Relaxed structures from a DFT study of CoH(PF3)4 adsorbed on Co(0001)

They can include metastable forms and reference structures, such as a clean host or a free molecule. Learned potentials proposed many of the starting structures, and made any amorphous part.

A slab (Co101F12HP4, net moment 165.6 μB), relaxed in rev-vdW-DF2 with the first 50 atoms held:
118
Lattice="12.3913 0 0 -6.1956 10.7311 0 0 0 27.5" pbc="T T F"
Co 0 1.431 6
Co 2.478 1.431 6
Co 4.956 1.431 6
Co 7.435 1.431 6
Co 9.913 1.431 6
Co -1.239 3.577 6
Co 1.239 3.577 6
Co 3.717 3.577 6
Co 6.196 3.577 6
Co 8.674 3.577 6
Co -2.478 5.723 6
Co 0 5.723 6
Co 2.478 5.723 6
Co 4.957 5.723 6
Co 7.435 5.723 6
Co -3.717 7.87 6
Co -1.239 7.87 6
Co 1.239 7.87 6
Co 3.717 7.87 6
Co 6.196 7.87 6
Co -4.957 10.016 6
Co -2.478 10.016 6
Co 0 10.016 6
Co 2.478 10.016 6
Co 4.957 10.016 6
Co 1.239 0.715 8.001
Co 3.717 0.715 8.001
Co 6.196 0.715 8.001
Co 8.674 0.715 8.001
Co 11.152 0.715 8.001
Co 0 2.862 8.001
Co 2.478 2.862 8.001
Co 4.957 2.862 8.001
Co 7.435 2.862 8.001
Co 9.913 2.862 8.001
Co -1.239 5.008 8.001
Co 1.239 5.008 8.001
Co 3.717 5.008 8.001
Co 6.196 5.008 8.001
Co 8.674 5.008 8.001
Co -2.478 7.154 8.001
Co 0 7.154 8.001
Co 2.478 7.154 8.001
Co 4.957 7.154 8.001
Co 7.435 7.154 8.001
Co -3.717 9.3 8.001
Co -1.239 9.3 8.001
Co 1.239 9.3 8.001
Co 3.717 9.3 8.001
Co 6.196 9.3 8.001
Co -0.002 1.432 10.048
Co 2.476 1.432 10.047
Co 4.954 1.432 10.047
Co 7.433 1.432 10.047
Co 9.911 1.432 10.047
Co -1.241 3.578 10.048
Co 1.237 3.578 10.048
Co 3.716 3.578 10.048
Co 6.194 3.579 10.047
Co 8.672 3.579 10.047
Co -2.48 5.725 10.048
Co -0.002 5.724 10.047
Co 2.476 5.724 10.047
Co 4.955 5.725 10.047
Co 7.433 5.725 10.047
Co -3.72 7.87 10.047
Co -1.241 7.87 10.047
Co 1.237 7.87 10.047
Co 3.716 7.871 10.047
Co 6.194 7.871 10.047
Co -4.959 10.017 10.047
Co -2.481 10.017 10.047
Co -0.002 10.017 10.046
Co 2.476 10.017 10.047
Co 4.954 10.017 10.048
Co 1.235 0.717 11.988
Co 3.714 0.716 11.988
Co 6.194 0.714 11.987
Co 8.671 0.719 11.988
Co 11.15 0.718 11.988
Co -0.003 2.863 11.989
Co 2.475 2.864 11.988
Co 4.955 2.863 11.988
Co 7.432 2.864 11.987
Co 9.911 2.865 11.988
Co -1.242 5.009 11.988
Co 1.237 5.008 11.988
Co 3.715 5.01 11.989
Co 6.193 5.01 11.989
Co 8.671 5.01 11.989
Co -2.481 7.157 11.988
Co -0.002 7.156 11.988
Co 2.476 7.156 11.987
Co 4.954 7.155 11.989
Co 7.431 7.156 11.989
Co -3.721 9.302 11.987
Co -1.24 9.304 11.987
Co 1.233 9.303 11.988
Co 3.714 9.302 11.988
Co 6.193 9.302 11.989
H 0.055 10.059 14.871
F 3.685 0.752 15.228
F 8.764 0.833 15.21
F 0.098 7.128 15.221
F 5.567 2.201 15.271
F -2.096 8.037 15.277
F 2.885 9.211 15.274
P 5.013 0.95 16.061
P -0.732 8.178 16.061
P 2.079 10.322 16.055
Co 0.056 10.06 16.381
F 4.383 1.733 17.282
F -1.09 7.237 17.281
F 3.075 10.489 17.272
P 0.062 10.061 18.458
F 6.777 0.603 19.218
F 0.907 8.976 19.218
F -1.298 9.873 19.224

A slab (Co101F12HP4, net moment 165.6 μB), relaxed in rev-vdW-DF2 with the first 50 atoms held:
118
Lattice="12.3913 0 0 -6.1956 10.7311 0 0 0 27.5" pbc="T T F"
Co 0 1.431 6
Co 2.478 1.431 6
Co 4.956 1.431 6
Co 7.435 1.431 6
Co 9.913 1.431 6
Co -1.239 3.577 6
Co 1.239 3.577 6
Co 3.717 3.577 6
Co 6.196 3.577 6
Co 8.674 3.577 6
Co -2.478 5.723 6
Co 0 5.723 6
Co 2.478 5.723 6
Co 4.957 5.723 6
Co 7.435 5.723 6
Co -3.717 7.87 6
Co -1.239 7.87 6
Co 1.239 7.87 6
Co 3.717 7.87 6
Co 6.196 7.87 6
Co -4.957 10.016 6
Co -2.478 10.016 6
Co 0 10.016 6
Co 2.478 10.016 6
Co 4.957 10.016 6
Co 1.239 0.715 8.001
Co 3.717 0.715 8.001
Co 6.196 0.715 8.001
Co 8.674 0.715 8.001
Co 11.152 0.715 8.001
Co 0 2.862 8.001
Co 2.478 2.862 8.001
Co 4.957 2.862 8.001
Co 7.435 2.862 8.001
Co 9.913 2.862 8.001
Co -1.239 5.008 8.001
Co 1.239 5.008 8.001
Co 3.717 5.008 8.001
Co 6.196 5.008 8.001
Co 8.674 5.008 8.001
Co -2.478 7.154 8.001
Co 0 7.154 8.001
Co 2.478 7.154 8.001
Co 4.957 7.154 8.001
Co 7.435 7.154 8.001
Co -3.717 9.3 8.001
Co -1.239 9.3 8.001
Co 1.239 9.3 8.001
Co 3.717 9.3 8.001
Co 6.196 9.3 8.001
Co -0.002 1.432 10.047
Co 2.476 1.432 10.048
Co 7.433 1.432 10.047
Co 9.911 1.432 10.047
Co -1.241 3.579 10.047
Co 1.237 3.578 10.046
Co 8.672 3.578 10.046
Co -2.48 5.725 10.047
Co -0.002 5.725 10.047
Co 2.477 5.725 10.046
Co 4.955 5.725 10.047
Co 7.433 5.725 10.046
Co -3.719 7.871 10.047
Co -1.241 7.87 10.047
Co 1.237 7.871 10.047
Co 3.715 7.871 10.047
Co 6.194 7.871 10.047
Co -4.959 10.017 10.047
Co -2.48 10.017 10.046
Co -0.002 10.017 10.046
Co 2.477 10.017 10.047
Co 4.955 10.017 10.047
Co 4.955 1.434 10.051
Co 3.717 3.578 10.051
Co 6.192 3.577 10.051
Co 1.235 0.716 11.987
Co 3.714 0.717 11.988
Co 6.194 0.717 11.988
Co 8.673 0.716 11.987
Co 11.149 0.717 11.989
Co -0.004 2.863 11.987
Co 2.475 2.863 11.988
Co 4.954 2.864 12.003
Co 7.432 2.863 11.988
Co 9.911 2.864 11.986
Co -1.242 5.01 11.989
Co 1.235 5.01 11.984
Co 3.715 5.01 11.988
Co 6.192 5.01 11.988
Co 8.672 5.011 11.984
Co -2.481 7.156 11.989
Co -0.003 7.156 11.989
Co 2.475 7.157 11.987
Co 4.954 7.158 11.987
Co 7.432 7.157 11.987
Co -3.721 9.301 11.987
Co -1.242 9.3 11.984
Co 1.237 9.301 11.987
Co 3.715 9.302 11.989
Co 6.193 9.302 11.989
H 4.994 2.874 14.842
F 3.778 0.201 15.213
F 6.154 0.169 15.227
F 2.069 3.225 15.233
F 7.919 3.161 15.207
F 6.76 5.236 15.234
F 3.289 5.265 15.206
P 4.97 0.836 16.032
P 3.243 3.918 16.032
P 6.775 3.873 16.032
Co 4.996 2.876 16.353
F 2.387 4.447 17.252
F 7.66 4.351 17.253
F -1.246 10.562 17.252
P 4.998 2.876 18.43
F 3.791 2.223 19.194
F 6.171 2.157 19.19
F 5.037 4.251 19.19

A slab (Co101F12HP4, net moment 165.6 μB), relaxed in rev-vdW-DF2 with the first 50 atoms held:
118
Lattice="12.3913 0 0 -6.1956 10.7311 0 0 0 27.5" pbc="T T F"
Co 0 1.431 6
Co 2.478 1.431 6
Co 4.956 1.431 6
Co 7.435 1.431 6
Co 9.913 1.431 6
Co -1.239 3.577 6
Co 1.239 3.577 6
Co 3.717 3.577 6
Co 6.196 3.577 6
Co 8.674 3.577 6
Co -2.478 5.723 6
Co 0 5.723 6
Co 2.478 5.723 6
Co 4.957 5.723 6
Co 7.435 5.723 6
Co -3.717 7.87 6
Co -1.239 7.87 6
Co 1.239 7.87 6
Co 3.717 7.87 6
Co 6.196 7.87 6
Co -4.957 10.016 6
Co -2.478 10.016 6
Co 0 10.016 6
Co 2.478 10.016 6
Co 4.957 10.016 6
Co 1.239 0.715 8.001
Co 3.717 0.715 8.001
Co 6.196 0.715 8.001
Co 8.674 0.715 8.001
Co 11.152 0.715 8.001
Co 0 2.862 8.001
Co 2.478 2.862 8.001
Co 4.957 2.862 8.001
Co 7.435 2.862 8.001
Co 9.913 2.862 8.001
Co -1.239 5.008 8.001
Co 1.239 5.008 8.001
Co 3.717 5.008 8.001
Co 6.196 5.008 8.001
Co 8.674 5.008 8.001
Co -2.478 7.154 8.001
Co 0 7.154 8.001
Co 2.478 7.154 8.001
Co 4.957 7.154 8.001
Co 7.435 7.154 8.001
Co -3.717 9.3 8.001
Co -1.239 9.3 8.001
Co 1.239 9.3 8.001
Co 3.717 9.3 8.001
Co 6.196 9.3 8.001
Co -0.002 1.432 10.047
Co 2.476 1.432 10.048
Co 4.954 1.432 10.047
Co 7.433 1.432 10.047
Co 9.911 1.432 10.048
Co -1.241 3.579 10.047
Co 1.237 3.578 10.047
Co 3.715 3.578 10.047
Co 6.193 3.578 10.046
Co 8.672 3.578 10.046
Co -2.48 5.725 10.047
Co -0.002 5.725 10.047
Co 2.476 5.725 10.048
Co 4.954 5.725 10.047
Co 7.432 5.725 10.046
Co -3.72 7.871 10.047
Co -1.241 7.871 10.047
Co 1.237 7.871 10.048
Co 3.715 7.871 10.048
Co 6.193 7.871 10.047
Co -4.959 10.017 10.047
Co -2.48 10.017 10.047
Co -0.002 10.017 10.048
Co 2.476 10.017 10.048
Co 4.954 10.017 10.048
Co 1.236 0.717 11.99
Co 3.715 0.718 11.99
Co 6.193 0.718 11.99
Co 8.671 0.716 11.989
Co 11.149 0.717 11.989
Co -0.002 2.862 11.986
Co 2.475 2.863 11.99
Co 4.953 2.863 11.988
Co 7.432 2.863 11.986
Co 9.909 2.863 11.989
Co -1.242 5.01 11.989
Co 1.237 5.01 11.988
Co 3.715 5.01 11.99
Co 6.192 5.01 11.986
Co 8.671 5.01 11.983
Co -2.481 7.156 11.988
Co -0.002 7.157 11.988
Co 2.475 7.156 11.99
Co 4.952 7.156 11.989
Co 7.431 7.155 11.988
Co -3.721 9.304 11.987
Co -1.241 9.303 11.988
Co 1.236 9.303 11.99
Co 3.714 9.302 11.99
Co 6.192 9.303 11.989
F 6.987 3.976 15.171
F -0.882 4.845 15.241
F 7.297 7.279 15.342
F -2.755 7.769 15.264
F 10.133 2.895 15.376
P -3.806 7.118 16.247
P -1.884 4.159 16.252
P 7.36 4.218 16.679
Co 9.053 5.319 17.147
F 7.261 2.732 17.182
F -0.798 3.472 17.167
F 5.962 4.729 17.182
F -4.029 8.384 17.162
H -2.125 6.109 17.511
P 8.939 5.248 19.208
F 7.772 4.474 19.94
F -2.242 4.631 20.008
F -3.553 6.604 20.004

A slab (Co101F12HP4, net moment 165.6 μB), relaxed in rev-vdW-DF2 with the first 50 atoms held:
118
Lattice="12.3913 0 0 -6.1956 10.7311 0 0 0 27.5" pbc="T T F"
Co 0 1.431 6
Co 2.478 1.431 6
Co 4.956 1.431 6
Co 7.435 1.431 6
Co 9.913 1.431 6
Co -1.239 3.577 6
Co 1.239 3.577 6
Co 3.717 3.577 6
Co 6.196 3.577 6
Co 8.674 3.577 6
Co -2.478 5.723 6
Co 0 5.723 6
Co 2.478 5.723 6
Co 4.957 5.723 6
Co 7.435 5.723 6
Co -3.717 7.87 6
Co -1.239 7.87 6
Co 1.239 7.87 6
Co 3.717 7.87 6
Co 6.196 7.87 6
Co -4.957 10.016 6
Co -2.478 10.016 6
Co 0 10.016 6
Co 2.478 10.016 6
Co 4.957 10.016 6
Co 1.239 0.715 8.001
Co 3.717 0.715 8.001
Co 6.196 0.715 8.001
Co 8.674 0.715 8.001
Co 11.152 0.715 8.001
Co 0 2.862 8.001
Co 2.478 2.862 8.001
Co 4.957 2.862 8.001
Co 7.435 2.862 8.001
Co 9.913 2.862 8.001
Co -1.239 5.008 8.001
Co 1.239 5.008 8.001
Co 3.717 5.008 8.001
Co 6.196 5.008 8.001
Co 8.674 5.008 8.001
Co -2.478 7.154 8.001
Co 0 7.154 8.001
Co 2.478 7.154 8.001
Co 4.957 7.154 8.001
Co 7.435 7.154 8.001
Co -3.717 9.3 8.001
Co -1.239 9.3 8.001
Co 1.239 9.3 8.001
Co 3.717 9.3 8.001
Co 6.196 9.3 8.001
Co -0.002 1.433 10.046
Co 2.476 1.432 10.048
Co 4.954 1.432 10.047
Co 7.432 1.432 10.046
Co 9.911 1.433 10.047
Co -1.241 3.579 10.047
Co 1.237 3.579 10.047
Co 3.715 3.579 10.048
Co 6.193 3.579 10.048
Co 8.671 3.579 10.048
Co -2.481 5.725 10.047
Co -0.002 5.725 10.047
Co 2.476 5.725 10.048
Co 4.954 5.724 10.048
Co 7.432 5.725 10.047
Co -3.72 7.871 10.047
Co -1.242 7.871 10.047
Co 1.237 7.871 10.048
Co 3.715 7.871 10.046
Co 6.194 7.871 10.047
Co -4.959 10.017 10.048
Co -2.481 10.017 10.047
Co -0.003 10.017 10.047
Co 2.476 10.017 10.047
Co 4.955 10.017 10.047
Co 1.235 0.719 11.987
Co 3.714 0.718 11.989
Co 6.192 0.718 11.986
Co 8.672 0.715 11.987
Co 11.146 0.718 11.987
Co -0.003 2.864 11.986
Co 2.475 2.864 11.989
Co 4.953 2.864 11.989
Co 7.431 2.863 11.987
Co 9.911 2.864 11.989
Co -1.242 5.011 11.988
Co 1.236 5.01 11.989
Co 3.714 5.009 11.989
Co 6.192 5.01 11.989
Co 8.67 5.011 11.988
Co -2.482 7.156 11.989
Co -0.004 7.156 11.988
Co 2.476 7.156 11.987
Co 4.953 7.156 11.987
Co 7.432 7.155 11.988
Co -3.72 9.302 11.988
Co -1.244 9.302 11.988
Co 1.235 9.303 11.989
Co 3.715 9.305 11.987
Co 6.192 9.302 11.989
H 9.882 0.049 14.867
F 9.876 2.98 15.21
F 1.155 9.302 15.206
F 6.228 9.322 15.222
F 0.304 0.951 15.282
F 7.695 2.04 15.267
F 3.064 7.891 15.28
P 9.061 1.919 16.051
P 2.477 9.136 16.055
P 5.711 10.557 16.061
Co 9.878 0.051 16.377
F 8.689 2.856 17.27
F 1.848 8.35 17.275
F -5.689 10.412 17.285
P 9.871 0.055 18.453
F 8.504 0.218 19.209
F 10.691 1.158 19.215
F 4.216 9.525 19.219
